Relaxed structures from a DFT study of interstitial H in amorphous In-Ga-Zn oxide (In:Ga:Zn = 1:3:2)

They can include metastable forms and reference structures, such as a clean host or a free molecule. Learned potentials proposed many of the starting structures, and made any amorphous part.

A periodic cell (Ga36HIn12O96Zn24, charge +1), relaxed in HSE06:
169
Lattice="12.9295 0 0 0 12.9295 0 0 0 12.9295" pbc="T T T"
Zn 0.935 0.318 0.028
Ga 4.101 6.6 0.058
Ga 1.109 7.793 0.064
O 1.79 11.447 0.158
O 2.042 1.947 0.537
O 6.788 1.945 0.502
Ga 3.852 1.957 0.624
O 0.366 6.273 0.748
O 5.501 7.616 0.659
O 4.699 10.499 0.793
In 8.447 3.338 0.87
O 5.999 5.065 0.91
O 4.272 0.189 0.985
Ga 7.197 6.511 1.156
In 11.312 6.202 1.284
O 3.218 5.638 1.355
Ga 11.007 9.791 1.419
O 1.506 8.741 1.627
O 7.266 12.166 1.732
O 10.35 12.507 1.686
O 0.271 0.6 1.843
Ga 1.34 10.591 1.752
O 8.461 5.052 2.005
Ga 6.885 1.037 2.095
O 4.254 2.975 2.119
Ga 4.651 4.756 2.107
Zn 1.408 5.228 2.059
O 10.774 8.019 2.069
O 9.299 10.002 2.142
O 12.431 10.792 2.073
Ga 1.329 2.022 2.264
O 8.417 1.951 2.541
In 4.992 11.689 2.54
Ga 8.902 11.715 2.517
O 7.416 7.679 2.571
O 0.632 3.604 2.716
Ga 11.898 12.656 2.733
O 2.662 11.379 2.829
O 11.186 5.185 3.057
Ga 9.083 8.326 3.08
Ga 2.181 8.001 3.243
O 5.655 0.699 3.448
Zn 5.644 7.603 3.492
O 3.928 8.398 3.476
Ga 9.285 4.98 3.634
O 5.186 5.629 3.583
O 2.307 1.334 3.732
O 1.532 6.357 3.74
O 11.228 1.24 3.788
Zn 4.1 2.017 3.822
Zn 11.975 3.49 3.883
Ga 9.413 1.532 4.063
Ga 1.86 12.496 4.062
O 9.116 12.423 4.177
O 9.484 6.772 4.252
O 5.445 10.695 4.263
O 0.024 12.347 4.349
O 1.599 9.305 4.409
O 9.881 3.453 4.543
Zn 11.444 6.484 4.568
O 8.946 9.354 4.673
In 3.601 9.916 4.957
Zn 7.014 9.868 5.101
In 5.826 4.613 5.181
O 7.869 4.897 5.211
Zn 6.293 1.183 5.33
O 5.01 2.754 5.348
O 6.464 7.966 5.285
O 8.141 1.689 5.44
Ga 1.384 5.659 5.449
Ga 12.133 0.713 5.49
O 12.53 5.155 5.52
O 2.773 11.859 5.544
Zn 8.025 6.879 5.579
O 12.456 2.59 5.668
Zn 0.302 9.137 5.701
O 11.643 8.03 5.782
Ga 9.46 11.753 5.878
Ga 8.52 3.352 6.14
O 2.357 4.258 6.083
Ga 9.984 8.837 6.11
O 10.607 0.198 6.409
O 7.753 11.186 6.373
O 1.22 7.057 6.726
O 3.85 8.878 6.729
O 0.635 0.529 6.802
In 1.349 2.528 6.791
Ga 11.662 3.935 6.803
O 5.159 5.579 6.849
Zn 5.307 7.618 6.812
O 10.483 10.46 6.75
Ga 1.577 11.873 6.959
O 5.906 0.483 7.116
O 8.972 7.679 7.101
O 0.491 10.431 7.094
Zn 3.946 3.957 7.226
O 9.972 3.107 7.321
O 10.833 5.485 7.441
O 7.211 3.463 7.537
In 12.283 6.864 7.647
Zn 4.037 0.464 7.699
Zn 2.629 7.869 7.698
O 3.112 2.201 7.821
Ga 7.015 12.05 7.766
Zn 9.918 1.25 7.857
O 0.032 3.502 8.152
O 2.798 12.028 8.315
Zn 6.393 5.081 8.414
In 11.82 10.52 8.418
O 8.433 0.015 8.544
Zn 6.503 1.946 8.522
O 6.265 7.711 8.459
Zn 9.562 4.662 8.586
Ga 8.094 7.584 8.698
O 11.996 8.494 8.87
O 6.004 11.152 9.009
O 4.721 4.202 9.112
O 8.108 5.793 9.277
O 3.188 7.127 9.391
O 4.83 0.974 9.532
Zn 6.259 9.287 9.635
O 10.629 1.049 9.668
O 12.79 6.047 9.681
Ga 0.413 4.312 9.778
O 0.143 11.699 9.821
O 8.175 8.927 9.911
O 10.472 10.992 9.906
In 3.254 2.306 10.033
Ga 3.615 5.421 9.964
Ga 2.002 11.814 9.972
Ga 9.466 12.501 10.03
O 2.23 4.176 10.099
O 2.053 9.718 10.073
Ga 5.115 12.193 10.204
In 12.602 0.969 10.253
O 7.194 1.943 10.318
O 10.039 4.022 10.347
O 1.741 0.855 10.44
Ga 12.05 7.58 10.499
H 1.237 9.398 10.526
Ga 3.31 8.492 10.659
Zn 8.823 2.591 10.87
O 12.673 3.07 11.016
O 10.339 7.316 11.007
O 3.545 11.755 11.034
O 4.956 9.148 11.07
In 9.035 5.704 11.351
Zn 11.769 11.091 11.431
O 4.562 5.62 11.505
O 0.178 8.54 11.629
Ga 6.185 1.453 11.736
Ga 11.143 3.579 11.814
In 9.066 8.868 11.779
O 6 12.572 11.755
O 8.954 12.683 11.761
O 4.589 2.515 11.905
O 7.765 4.115 11.947
Zn 5.856 4.306 12.015
O 12.133 0.022 12.078
O 2.792 7.676 12.237
O 7.391 9.876 12.55
O 9.975 2.348 12.611
O 10.725 9.919 12.562
O 8.236 7.067 12.683
Zn 7.529 11.757 12.65
O 10.577 4.986 12.8
Ga 5.712 9.245 12.798
Zn 10.392 0.443 12.901
Ga 3.613 11.718 12.867

A periodic cell (Ga36HIn12O96Zn24, charge +1), relaxed in r2SCAN:
169
Lattice="12.9295 0 0 0 12.9295 0 0 0 12.9295" pbc="T T T"
Ga 4.032 6.6 0.027
Ga 1.059 7.858 0.026
Zn 0.891 0.207 0.126
O 1.76 11.367 0.198
O 1.994 1.878 0.468
O 6.811 1.929 0.483
Ga 3.814 1.929 0.575
O 0.325 6.309 0.702
O 5.454 7.566 0.679
O 4.668 10.47 0.786
O 4.224 0.161 0.944
In 8.522 3.342 0.858
O 6.012 4.998 0.947
Ga 7.177 6.472 1.189
O 3.16 5.649 1.34
In 11.264 6.201 1.254
Ga 10.998 9.794 1.458
O 1.519 8.729 1.616
O 7.244 12.166 1.723
O 10.353 12.497 1.702
Ga 1.341 10.563 1.841
O 0.315 0.559 1.93
O 8.466 5.056 2.037
Ga 6.9 1.054 2.086
O 4.158 2.974 2.074
Ga 4.596 4.755 2.081
Zn 1.346 5.279 2.053
O 10.763 8.013 2.093
O 12.425 10.787 2.14
Ga 1.341 2.051 2.226
O 9.27 9.991 2.155
O 8.434 1.961 2.539
In 5 11.7 2.511
Ga 8.882 11.71 2.514
O 0.584 3.62 2.637
O 7.392 7.673 2.584
Ga 11.888 12.64 2.78
O 2.679 11.408 2.868
O 11.218 5.203 3.086
Ga 9.063 8.321 3.103
Ga 2.187 8.009 3.239
O 5.646 0.734 3.427
O 3.929 8.443 3.443
Zn 5.627 7.629 3.49
O 5.103 5.662 3.559
O 2.304 1.406 3.731
Ga 9.299 4.998 3.667
O 11.232 1.276 3.775
Zn 4.107 2.058 3.811
Zn 11.936 3.436 3.811
O 1.496 6.388 3.756
Ga 9.406 1.527 4.072
Ga 1.858 12.568 4.053
O 9.111 12.437 4.172
O 9.485 6.788 4.279
O 5.464 10.73 4.259
O 1.577 9.368 4.351
O 0.03 12.384 4.413
O 9.894 3.454 4.558
Zn 11.482 6.52 4.551
O 8.927 9.367 4.688
In 3.592 9.977 4.927
In 5.856 4.672 5.124
Zn 6.987 9.839 5.113
O 7.899 4.907 5.24
Zn 6.289 1.181 5.303
O 5.044 2.794 5.323
O 6.43 7.938 5.305
O 8.128 1.694 5.441
Ga 12.118 0.785 5.506
Ga 1.431 5.794 5.522
O 12.475 2.677 5.626
Zn 8.02 6.899 5.616
O 2.783 11.97 5.567
O 12.568 5.316 5.691
Zn 0.396 9.053 5.747
O 11.647 8.059 5.769
Ga 9.442 11.76 5.88
O 2.384 4.357 6.098
Ga 9.997 8.854 6.11
Ga 8.544 3.344 6.157
O 10.578 0.234 6.383
O 7.736 11.168 6.365
O 1.244 7.259 6.742
O 3.845 8.929 6.681
In 1.364 2.609 6.791
Ga 11.651 3.967 6.814
O 10.481 10.487 6.759
O 0.565 0.609 6.863
O 5.227 5.559 6.871
Zn 5.227 7.619 6.854
Ga 1.511 11.956 6.913
O 5.931 0.473 7.092
Zn 4.02 3.957 7.127
O 8.984 7.702 7.113
O 0.544 10.432 7.111
O 10.002 3.055 7.33
O 10.75 5.474 7.473
Zn 4.053 0.453 7.609
O 7.296 3.444 7.609
In 12.274 6.819 7.62
O 3.197 2.22 7.688
Ga 7.002 12.01 7.776
Zn 9.906 1.213 7.888
Zn 2.505 8.267 7.854
O 0.031 3.548 8.152
O 2.668 12.19 8.346
Zn 6.437 5.065 8.417
O 6.28 7.744 8.45
In 11.835 10.487 8.409
Zn 6.54 1.901 8.507
Zn 9.508 4.591 8.599
O 8.456 12.858 8.552
Ga 8.103 7.595 8.705
O 11.919 8.457 8.85
O 5.948 11.125 9.001
O 4.772 4.126 9.124
H 1.978 0.573 9.287
O 8.107 5.799 9.303
O 3.373 7.054 9.254
O 4.822 0.937 9.479
O 2.298 9.4 9.499
O 10.613 0.995 9.698
O 12.809 6.06 9.704
Zn 6.267 9.277 9.671
Ga 0.429 4.308 9.799
Ga 2.054 11.163 9.787
In 3.456 2.481 9.927
Ga 3.669 5.419 9.924
O 0.266 11.597 9.884
O 1.705 1.215 9.984
O 8.197 8.918 9.954
O 10.567 10.953 9.959
O 2.254 4.222 10.082
Ga 9.484 12.407 10.053
Ga 5.029 12.165 10.187
In 12.591 0.91 10.274
O 7.208 1.866 10.307
O 10.047 3.988 10.357
Ga 12.075 7.611 10.504
Ga 3.362 8.373 10.561
Zn 8.839 2.523 10.858
O 12.688 3.035 11.028
O 3.414 11.694 10.978
O 4.952 9.121 11.092
O 10.411 7.275 11.172
In 9.037 5.679 11.357
O 4.566 5.585 11.516
Zn 11.972 10.856 11.451
Ga 6.2 1.407 11.74
O 0.07 8.69 11.676
Ga 11.146 3.514 11.825
In 9.076 8.847 11.842
O 5.912 12.523 11.753
O 8.904 12.627 11.762
O 4.61 2.499 11.884
O 7.772 4.071 11.933
Zn 5.877 4.293 12.041
O 12.173 12.854 12.078
O 2.728 7.653 12.152
O 9.989 2.239 12.576
O 7.372 9.837 12.6
O 10.677 9.989 12.617
Zn 7.472 11.717 12.642
O 8.213 7.029 12.708
Ga 5.69 9.197 12.821
Ga 3.571 11.665 12.836
Zn 10.397 0.318 12.865
O 10.492 4.838 12.901

A periodic cell (Ga36HIn12O96Zn24, charge +1), relaxed in HSE06:
169
Lattice="12.9295 0 0 0 12.9295 0 0 0 12.9295" pbc="T T T"
Ga 4.05 6.605 0.049
Zn 0.884 0.204 0.121
Ga 1.073 7.807 0.06
O 1.763 11.374 0.19
O 2.002 1.87 0.479
O 6.796 1.91 0.478
Ga 3.816 1.922 0.577
O 5.479 7.572 0.664
O 0.366 6.276 0.777
O 4.674 10.471 0.78
O 4.233 0.153 0.933
In 8.455 3.332 0.882
O 6.055 4.998 0.962
Ga 7.203 6.49 1.169
In 11.313 6.176 1.305
O 3.206 5.638 1.36
Ga 10.999 9.772 1.431
O 1.523 8.722 1.632
O 7.26 12.15 1.713
O 10.348 12.51 1.695
Ga 1.334 10.554 1.815
O 0.271 0.584 1.898
O 8.523 5.055 2.008
Ga 6.885 1.019 2.075
O 4.194 2.967 2.062
Ga 4.639 4.743 2.089
Zn 1.4 5.254 2.104
O 10.759 7.999 2.068
O 12.42 10.78 2.105
Ga 1.335 2.032 2.226
O 9.298 9.99 2.169
O 8.4 1.947 2.541
In 4.976 11.677 2.513
Ga 8.894 11.705 2.507
O 7.41 7.66 2.582
O 0.607 3.601 2.663
O 2.661 11.398 2.845
Ga 11.882 12.64 2.765
O 11.225 5.188 3.113
Ga 9.076 8.315 3.098
Ga 2.193 8.015 3.256
O 5.641 0.693 3.414
Zn 5.635 7.6 3.503
O 3.937 8.429 3.461
O 5.146 5.628 3.573
O 2.312 1.366 3.703
Ga 9.3 4.991 3.66
O 11.223 1.272 3.776
Zn 4.111 2.03 3.784
Zn 11.941 3.421 3.817
O 1.538 6.387 3.785
Ga 9.396 1.522 4.061
Ga 1.857 12.538 4.052
O 9.12 12.425 4.166
O 9.491 6.776 4.272
O 5.447 10.718 4.254
O 1.593 9.356 4.382
O 0.024 12.385 4.383
O 9.872 3.442 4.539
Zn 11.465 6.504 4.594
O 8.927 9.347 4.689
In 3.602 9.949 4.949
In 5.859 4.633 5.144
Zn 6.991 9.845 5.113
O 7.893 4.902 5.23
Zn 6.292 1.174 5.3
O 5.048 2.769 5.29
O 6.436 7.943 5.305
O 8.133 1.684 5.439
Ga 12.12 0.782 5.489
Ga 1.429 5.8 5.542
O 12.467 2.674 5.635
Zn 8.026 6.899 5.607
O 2.772 11.932 5.558
O 12.575 5.31 5.699
O 11.643 8.062 5.788
Zn 0.39 9.063 5.765
Ga 9.45 11.76 5.875
Ga 8.545 3.341 6.141
O 2.367 4.356 6.117
Ga 9.991 8.853 6.119
O 10.591 0.225 6.378
O 7.743 11.181 6.366
O 3.841 8.908 6.694
O 0.593 0.615 6.813
In 1.359 2.61 6.79
Ga 11.662 3.972 6.824
O 1.239 7.253 6.765
Zn 5.238 7.609 6.846
O 10.473 10.483 6.765
O 5.224 5.544 6.862
Ga 1.516 11.956 6.913
O 5.925 0.47 7.096
O 8.978 7.701 7.117
O 0.52 10.459 7.114
Zn 3.988 3.991 7.163
O 9.998 3.08 7.318
O 10.778 5.484 7.481
Zn 4.051 0.474 7.633
O 7.282 3.439 7.58
In 12.28 6.833 7.638
O 3.184 2.233 7.699
Ga 7.002 12.015 7.773
Zn 9.922 1.23 7.865
Zn 2.51 8.253 7.882
O 0.038 3.537 8.154
Zn 6.434 5.053 8.415
O 6.276 7.729 8.447
In 11.826 10.485 8.415
O 2.655 12.196 8.353
Zn 6.577 1.885 8.5
Zn 9.524 4.618 8.601
O 8.429 12.905 8.555
Ga 8.098 7.596 8.711
O 11.976 8.472 8.86
O 5.935 11.136 8.988
O 4.749 4.144 9.137
H 1.974 0.572 9.301
O 8.1 5.8 9.299
O 3.349 7.051 9.299
O 4.809 0.94 9.495
O 2.296 9.407 9.522
Zn 6.239 9.277 9.645
O 10.644 0.991 9.658
O 12.796 6.046 9.702
Ga 0.43 4.306 9.798
Ga 2.038 11.167 9.794
In 3.451 2.485 9.926
O 8.165 8.948 9.924
O 10.539 10.982 9.928
O 0.253 11.605 9.893
O 1.702 1.217 9.989
Ga 3.656 5.419 9.962
Ga 9.481 12.452 10.035
O 2.249 4.215 10.103
Ga 5.017 12.163 10.182
In 12.592 0.937 10.271
O 7.183 1.909 10.321
O 10.026 3.987 10.357
Ga 12.061 7.593 10.505
Ga 3.346 8.378 10.589
Zn 8.797 2.576 10.904
O 12.67 3.043 11.019
O 10.331 7.316 10.999
O 3.411 11.689 10.978
O 4.945 9.12 11.092
In 9.052 5.696 11.356
Zn 11.89 10.941 11.44
O 4.562 5.58 11.541
Ga 6.174 1.401 11.729
O 0.047 8.582 11.73
O 5.92 12.521 11.732
O 8.917 12.667 11.748
Ga 11.141 3.55 11.819
In 9.06 8.854 11.793
O 4.599 2.497 11.886
O 7.779 4.1 11.958
Zn 5.876 4.293 12.055
O 12.155 12.9 12.067
O 2.744 7.654 12.185
O 9.979 2.311 12.618
O 7.378 9.847 12.581
O 10.666 9.969 12.592
Zn 7.489 11.728 12.623
O 8.225 7.047 12.685
O 10.589 4.963 12.809
Ga 5.701 9.205 12.809
Ga 3.573 11.662 12.833
Zn 10.385 0.384 12.878

A periodic cell (Ga36HIn12O96Zn24, charge -1), relaxed in r2SCAN:
169
Lattice="12.9295 0 0 0 12.9295 0 0 0 12.9295" pbc="T T T"
Ga 4.053 6.566 0.08
Ga 1.066 7.755 0.083
O 1.777 11.454 0.106
O 6.81 1.873 0.483
O 2.12 2.105 0.547
Ga 3.912 1.964 0.655
O 5.47 7.55 0.714
In 8.435 3.321 0.845
O 0.4 6.228 0.845
O 4.662 10.462 0.766
O 4.251 0.162 0.955
O 6.098 4.982 0.96
Ga 7.223 6.485 1.173
In 11.32 6.148 1.334
O 3.253 5.579 1.413
Ga 11.003 9.76 1.377
O 0.237 0.662 1.626
O 1.516 8.742 1.612
O 10.315 12.55 1.641
Ga 1.337 10.604 1.685
O 7.249 12.145 1.763
O 8.572 5.069 1.984
O 12.422 10.803 1.966
Ga 6.862 1.028 2.114
Ga 4.724 4.727 2.144
Zn 1.449 5.199 2.147
O 10.777 7.999 2.07
O 9.312 9.998 2.149
Ga 1.317 2.018 2.197
O 4.412 2.928 2.161
In 4.95 11.667 2.518
Ga 8.915 11.718 2.514
O 8.367 1.984 2.574
O 7.423 7.664 2.587
Ga 11.917 12.691 2.58
O 0.635 3.585 2.755
O 2.649 11.371 2.796
O 11.216 5.16 3.144
Ga 9.092 8.322 3.095
Ga 2.174 8.016 3.232
O 3.938 8.373 3.446
O 5.635 0.659 3.469
Zn 5.652 7.572 3.517
O 2.302 1.304 3.647
O 5.227 5.598 3.637
O 11.243 1.334 3.692
Ga 9.272 4.978 3.676
Zn 4.075 1.981 3.841
Zn 11.927 3.395 3.812
O 1.552 6.375 3.792
Ga 1.845 12.483 4.049
Ga 9.4 1.533 4.064
O 5.463 10.66 4.225
O 12.912 12.368 4.194
O 9.179 12.451 4.168
O 9.487 6.776 4.277
O 1.594 9.325 4.393
O 9.852 3.44 4.586
Zn 11.453 6.5 4.61
O 8.934 9.361 4.674
In 3.621 9.893 4.942
Zn 7.011 9.849 5.094
O 7.867 4.904 5.221
Zn 6.268 1.143 5.348
In 5.816 4.548 5.263
O 6.439 7.957 5.316
Ga 12.144 0.767 5.376
O 4.963 2.692 5.382
O 8.115 1.662 5.452
O 2.822 11.838 5.494
Ga 1.454 5.789 5.554
Zn 8.013 6.884 5.611
O 12.406 2.675 5.659
O 12.586 5.333 5.701
O 11.635 8.075 5.785
Zn 0.402 9.041 5.779
Ga 9.437 11.834 5.922
O 2.392 4.331 6.124
Ga 9.991 8.887 6.119
Ga 8.513 3.326 6.166
O 7.689 11.26 6.291
O 10.642 0.28 6.376
O 0.829 0.596 6.398
O 3.841 8.897 6.725
In 1.314 2.61 6.803
Ga 11.611 3.991 6.799
O 1.257 7.255 6.774
Zn 5.215 7.59 6.834
O 10.438 10.521 6.785
O 5.119 5.579 6.885
Ga 1.597 11.92 6.886
O 0.487 10.498 7.048
O 8.951 7.741 7.102
O 5.856 0.521 7.16
Zn 3.908 3.986 7.342
O 9.954 3.086 7.364
O 10.705 5.524 7.396
O 7.143 3.505 7.492
In 12.282 6.812 7.635
Zn 3.987 0.536 7.742
Ga 6.973 12.059 7.751
Zn 10.023 1.224 7.947
O 3.031 2.24 7.923
Zn 2.508 8.246 7.923
O 0.049 3.714 8.098
O 2.698 12.125 8.324
H 12.631 1.015 8.418
Zn 6.385 5.172 8.434
O 6.26 7.673 8.449
In 11.84 10.514 8.427
O 8.479 12.822 8.465
Zn 6.379 2.062 8.553
Zn 9.524 4.657 8.597
Ga 8.104 7.619 8.711
O 11.963 8.48 8.836
O 5.949 11.124 8.97
O 4.824 4.133 9.154
O 8.092 5.817 9.281
O 3.29 6.97 9.333
O 2.326 9.415 9.527
O 4.768 0.963 9.583
Zn 6.183 9.258 9.617
O 12.777 6.076 9.699
Ga 0.411 4.337 9.805
Ga 2.056 11.23 9.834
O 10.326 1.163 9.869
O 8.12 9.005 9.889
O 10.508 11.042 9.913
O 0.243 11.41 9.927
Ga 3.663 5.325 9.985
In 12.615 0.91 10.142
O 2.233 4.145 10.129
Ga 9.379 12.454 10.059
In 3.134 2.21 10.196
Ga 5.056 12.158 10.175
O 7.203 1.91 10.279
O 10.04 4.037 10.339
Ga 12.019 7.613 10.494
Ga 3.32 8.335 10.599
Zn 8.951 2.414 10.739
O 1.719 0.864 10.856
O 10.256 7.342 10.885
O 12.672 3.078 11.004
O 3.524 11.527 10.963
O 4.966 8.985 11.096
In 9.032 5.682 11.348
Zn 11.869 11.002 11.436
O 4.557 5.553 11.567
Ga 6.205 1.417 11.703
O 5.925 12.531 11.746
Ga 11.141 3.556 11.803
O 0 8.507 11.784
In 9.028 8.877 11.758
O 8.842 12.631 11.791
O 4.633 2.511 11.926
O 7.772 4.078 11.919
Zn 5.885 4.27 12.027
O 12.095 12.926 11.968
O 2.739 7.613 12.217
O 10.65 9.966 12.543
O 9.989 2.334 12.635
O 7.352 9.833 12.609
Zn 1.023 0.426 12.717
O 8.22 7.061 12.678
Zn 7.441 11.716 12.696
Zn 10.386 0.4 12.8
O 10.619 5.01 12.766
Ga 5.677 9.172 12.817
Ga 3.595 11.694 12.807

A periodic cell (Ga36HIn12O96Zn24, charge -1), relaxed in HSE06:
169
Lattice="12.9295 0 0 0 12.9295 0 0 0 12.9295" pbc="T T T"
Ga 4.066 6.565 0.086
Ga 1.083 7.738 0.095
O 1.781 11.457 0.117
O 6.803 1.873 0.485
O 2.12 2.09 0.56
Ga 3.907 1.957 0.653
O 5.471 7.563 0.708
In 8.428 3.308 0.847
O 4.674 10.473 0.765
O 4.254 0.157 0.95
O 0.413 6.224 0.869
O 6.073 5.008 0.956
Ga 7.222 6.484 1.167
In 11.343 6.152 1.335
O 3.256 5.584 1.416
Ga 11.003 9.757 1.364
O 0.23 0.663 1.631
O 1.523 8.738 1.617
O 10.327 12.551 1.644
Ga 1.335 10.596 1.685
O 7.268 12.141 1.757
O 8.542 5.042 1.983
O 10.763 7.995 2.041
O 12.422 10.792 1.966
Ga 6.867 1.012 2.105
O 4.405 2.933 2.148
Ga 4.718 4.728 2.145
Ga 1.316 2.007 2.205
Zn 1.457 5.192 2.166
O 9.331 10.004 2.161
In 4.937 11.663 2.519
Ga 8.928 11.721 2.512
O 8.373 1.962 2.559
O 7.429 7.659 2.578
Ga 11.922 12.689 2.588
O 0.641 3.573 2.763
O 2.642 11.369 2.793
O 11.206 5.164 3.129
Ga 9.094 8.321 3.084
Ga 2.178 8.015 3.24
O 5.639 0.647 3.453
Zn 5.649 7.564 3.516
O 3.937 8.377 3.452
O 2.31 1.291 3.642
O 5.229 5.589 3.635
O 11.243 1.325 3.706
Ga 9.27 4.975 3.658
Zn 4.086 1.974 3.82
Zn 11.932 3.405 3.823
O 1.575 6.373 3.808
Ga 1.846 12.477 4.048
Ga 9.403 1.533 4.053
O 5.445 10.664 4.222
O 9.183 12.445 4.17
O 12.915 12.373 4.197
O 9.485 6.767 4.26
O 1.597 9.316 4.401
O 9.846 3.44 4.564
Zn 11.437 6.491 4.623
O 8.93 9.343 4.672
In 3.617 9.883 4.947
Zn 7.007 9.857 5.091
O 7.865 4.899 5.221
Zn 6.273 1.153 5.345
In 5.824 4.548 5.25
O 6.442 7.96 5.306
Ga 12.143 0.768 5.382
O 8.122 1.668 5.437
O 4.982 2.7 5.35
O 2.803 11.819 5.493
Ga 1.44 5.785 5.562
Zn 8.019 6.891 5.596
O 12.409 2.671 5.67
O 12.579 5.314 5.678
O 11.629 8.074 5.792
Zn 0.387 9.055 5.776
Ga 9.446 11.831 5.918
O 2.375 4.33 6.141
Ga 9.986 8.886 6.119
Ga 8.52 3.328 6.152
O 7.702 11.258 6.3
O 10.645 0.273 6.383
O 0.827 0.599 6.405
O 3.829 8.867 6.707
In 1.314 2.606 6.81
Ga 11.63 3.997 6.808
O 1.238 7.241 6.786
Zn 5.23 7.586 6.828
O 10.44 10.515 6.781
O 5.144 5.566 6.873
Ga 1.587 11.921 6.887
O 0.469 10.508 7.049
O 8.953 7.736 7.1
O 5.854 0.512 7.156
O 9.963 3.108 7.347
Zn 3.898 4.002 7.344
O 10.743 5.53 7.419
O 7.166 3.479 7.494
Zn 3.983 0.534 7.75
In 12.281 6.837 7.653
Ga 6.973 12.056 7.751
Zn 10.026 1.243 7.938
O 3.028 2.239 7.92
Zn 2.518 8.223 7.929
O 0.058 3.701 8.106
O 2.693 12.113 8.32
H 12.61 0.987 8.428
Zn 6.397 5.128 8.425
O 6.266 7.712 8.437
In 11.838 10.511 8.431
Zn 6.42 2.02 8.547
O 8.45 12.855 8.478
Zn 9.538 4.673 8.601
Ga 8.096 7.619 8.705
O 11.959 8.486 8.858
O 5.948 11.137 8.975
O 4.809 4.149 9.147
O 8.087 5.821 9.272
O 3.29 6.964 9.348
O 2.341 9.404 9.531
O 4.759 0.96 9.585
Zn 6.196 9.271 9.623
O 12.782 6.079 9.7
Ga 0.419 4.343 9.804
Ga 2.054 11.21 9.826
O 10.316 1.189 9.861
O 8.131 8.993 9.893
O 10.508 11.081 9.886
O 0.247 11.388 9.928
Ga 3.66 5.322 10
In 12.613 0.944 10.149
O 2.235 4.14 10.133
Ga 9.378 12.484 10.052
In 3.133 2.21 10.185
Ga 5.046 12.16 10.179
O 7.19 1.937 10.299
O 10.021 4.052 10.351
Ga 12.012 7.6 10.508
Ga 3.329 8.328 10.606
Zn 8.946 2.423 10.753
O 1.705 0.904 10.852
O 10.249 7.335 10.888
O 12.653 3.1 10.998
O 3.511 11.541 10.966
O 4.967 8.996 11.097
In 9.025 5.686 11.354
Zn 11.841 11.032 11.421
O 4.555 5.551 11.573
Ga 6.195 1.416 11.707
O 5.93 12.533 11.736
Ga 11.132 3.582 11.805
O 12.92 8.459 11.811
In 9.024 8.864 11.758
O 8.851 12.643 11.786
O 4.626 2.503 11.927
O 7.772 4.091 11.943
O 12.089 0.018 11.954
Zn 5.879 4.264 12.04
O 2.751 7.611 12.223
O 10.644 9.959 12.531
O 9.993 2.359 12.645
O 7.356 9.834 12.595
Zn 1.018 0.428 12.717
O 8.209 7.06 12.669
Zn 7.45 11.717 12.685
Zn 10.386 0.42 12.807
O 10.635 5.042 12.761
Ga 5.682 9.18 12.814
Ga 3.592 11.69 12.81
